Relaxed structures: Fm-3m CaO(100) on P-3m1 CaMg2Sb2(0001)

5 cells of CaO(100) on 3 of CaMg2Sb2(0001), with [001] along [11-20]; the film is strained by +0.9% and −2.9% in the plane and +0.8% along its normal. The learned potential PET-MAD placed the film on the substrate, for up to three pairs of terminations. DFT then relaxed up to 6 Å on each side of the interface, with the rest of the substrate held and the rest of the film rigid, and the same atoms of each slab alone.

The interface (49 Ca, 18 Mg, 40 O and 18 Sb atoms), relaxed in r2SCAN+rVV10:
125
Lattice="4.6518 0 0 -2.3259 12.0857 0 0 0 53.76" pbc="T T F"
Mg 2.323 1.347 7.048
Mg -0.003 5.376 7.048
Mg 2.323 9.404 7.048
Sb -0.001 2.689 7.642
Sb 2.325 6.717 7.642
Sb -0.001 10.746 7.642
Ca 0.004 0.002 9.599
Ca 2.33 4.031 9.599
Ca 0.004 8.059 9.599
Sb 2.326 1.343 11.425
Sb 0 5.371 11.425
Sb 2.326 9.4 11.425
Mg 0 2.686 12.353
Mg 2.326 6.714 12.353
Mg 0 10.743 12.353
Mg 2.326 1.343 14.331
Mg 0 5.371 14.331
Mg 2.326 9.4 14.331
Sb 0 2.686 15.258
Sb 2.326 6.714 15.258
Sb 0 10.743 15.258
Ca 0 0 17.111
Ca 2.326 4.029 17.111
Ca 0 8.057 17.111
Sb 2.326 1.343 18.963
Sb 0 5.371 18.963
Sb 2.326 9.4 18.963
Mg 0 2.686 19.891
Mg 2.326 6.714 19.891
Mg 0 10.743 19.891
Mg 2.326 1.343 21.869
Mg 0 5.371 21.869
Mg 2.326 9.4 21.869
Sb -0.002 2.694 22.753
Sb 2.325 6.699 22.752
Sb -0.001 10.752 22.876
Ca -0.004 0.185 24.641
Ca 2.32 3.973 24.613
Ca -0.001 7.922 24.599
Sb -0.011 5.333 26.345
Mg -0.002 10.662 26.517
Sb 2.316 1.389 26.64
Sb 2.324 9.153 26.602
Mg -0.013 2.867 27.523
Mg 2.313 6.256 27.525
O -0.018 3.137 29.549
O 2.309 5.846 29.516
Ca -0.017 5.805 29.75
Ca 2.308 3.086 29.786
Ca -0.021 0.696 29.868
Ca 2.306 8.282 29.879
Ca -0.021 10.511 29.949
O -0.019 8.118 30.037
O 2.305 0.805 30.102
O 2.304 10.548 30.115
Ca -0.02 3.247 32.241
O 2.306 3.317 32.166
O -0.02 5.627 32.173
Ca 2.307 5.703 32.23
Ca 2.305 0.828 32.321
O -0.021 0.894 32.319
Ca -0.02 8.103 32.297
O 2.306 8.059 32.314
O -0.021 10.503 32.344
Ca 2.305 10.519 32.353
Ca -0.02 0.846 34.691
O 2.306 0.846 34.691
O -0.02 3.263 34.691
Ca 2.306 3.263 34.691
Ca -0.02 5.68 34.691
O 2.306 5.68 34.691
O -0.02 8.097 34.691
Ca 2.306 8.097 34.691
Ca -0.02 10.514 34.691
O 2.306 10.514 34.691
O -0.02 0.846 37.107
Ca 2.306 0.846 37.107
Ca -0.02 3.263 37.107
O 2.306 3.263 37.107
O -0.02 5.68 37.107
Ca 2.306 5.68 37.107
Ca -0.02 8.097 37.107
O 2.306 8.097 37.107
O -0.02 10.514 37.107
Ca 2.306 10.514 37.107
Ca -0.02 0.846 39.522
O 2.306 0.846 39.522
O -0.02 3.263 39.522
Ca 2.306 3.263 39.522
Ca -0.02 5.68 39.522
O 2.306 5.68 39.522
O -0.02 8.097 39.522
Ca 2.306 8.097 39.522
Ca -0.02 10.514 39.522
O 2.306 10.514 39.522
O -0.02 0.846 41.938
Ca 2.306 0.846 41.938
Ca -0.02 3.263 41.938
O 2.306 3.263 41.938
O -0.02 5.68 41.938
Ca 2.306 5.68 41.938
Ca -0.02 8.097 41.938
O 2.306 8.097 41.938
O -0.02 10.514 41.938
Ca 2.306 10.514 41.938
Ca -0.02 0.846 44.341
O 2.305 0.845 44.329
O -0.02 3.262 44.329
Ca 2.306 3.263 44.341
Ca -0.02 5.68 44.341
O 2.305 5.679 44.329
O -0.02 8.096 44.329
Ca 2.306 8.097 44.341
Ca -0.02 10.515 44.341
O 2.305 10.513 44.329
O -0.02 0.842 46.689
Ca 2.307 0.844 46.724
Ca -0.019 3.261 46.724
O 2.306 3.259 46.689
O -0.02 5.676 46.689
Ca 2.307 5.678 46.724
Ca -0.019 8.095 46.724
O 2.306 8.094 46.689
O -0.02 10.511 46.689
Ca 2.307 10.512 46.724

The strained slab of Fm-3m CaO(100) alone (40 Ca and 40 O atoms), relaxed in r2SCAN+rVV10:
80
Lattice="4.6518 0 0 -2.3259 12.0857 0 0 0 30.24" pbc="T T F"
Ca -0.022 0.843 6.72
O 2.303 0.843 6.744
O -0.023 3.26 6.744
Ca 2.303 3.26 6.72
Ca -0.022 5.677 6.72
O 2.303 5.677 6.744
O -0.023 8.094 6.744
Ca 2.304 8.095 6.72
Ca -0.022 10.512 6.72
O 2.303 10.511 6.744
O -0.023 0.843 9.086
Ca 2.303 0.843 9.097
Ca -0.023 3.26 9.097
O 2.303 3.26 9.086
O -0.023 5.678 9.086
Ca 2.303 5.678 9.097
Ca -0.023 8.095 9.097
O 2.303 8.095 9.086
O -0.023 10.512 9.086
Ca 2.303 10.512 9.097
Ca -0.023 0.844 11.496
O 2.303 0.844 11.496
O -0.023 3.261 11.496
Ca 2.303 3.261 11.496
Ca -0.023 5.678 11.496
O 2.303 5.678 11.496
O -0.023 8.095 11.496
Ca 2.303 8.095 11.496
Ca -0.023 10.512 11.496
O 2.303 10.512 11.496
O -0.023 0.844 13.912
Ca 2.303 0.844 13.912
Ca -0.023 3.261 13.912
O 2.303 3.261 13.912
O -0.023 5.678 13.912
Ca 2.303 5.678 13.912
Ca -0.023 8.095 13.912
O 2.303 8.095 13.912
O -0.023 10.512 13.912
Ca 2.303 10.512 13.912
Ca -0.023 0.844 16.328
O 2.303 0.844 16.328
O -0.023 3.261 16.328
Ca 2.303 3.261 16.328
Ca -0.023 5.678 16.328
O 2.303 5.678 16.328
O -0.023 8.095 16.328
Ca 2.303 8.095 16.328
Ca -0.023 10.512 16.328
O 2.303 10.512 16.328
O -0.023 0.844 18.744
Ca 2.303 0.844 18.744
Ca -0.023 3.261 18.744
O 2.303 3.261 18.744
O -0.023 5.678 18.744
Ca 2.303 5.678 18.744
Ca -0.023 8.095 18.744
O 2.303 8.095 18.744
O -0.023 10.512 18.744
Ca 2.303 10.512 18.744
Ca -0.022 0.844 21.147
O 2.303 0.843 21.135
O -0.023 3.26 21.135
Ca 2.303 3.261 21.147
Ca -0.022 5.679 21.147
O 2.303 5.677 21.135
O -0.023 8.095 21.135
Ca 2.303 8.096 21.147
Ca -0.022 10.513 21.147
O 2.303 10.512 21.135
O -0.023 0.841 23.495
Ca 2.304 0.842 23.53
Ca -0.022 3.259 23.53
O 2.303 3.258 23.495
O -0.023 5.675 23.495
Ca 2.304 5.676 23.53
Ca -0.022 8.093 23.53
O 2.303 8.092 23.495
O -0.023 10.509 23.495
Ca 2.304 10.51 23.53
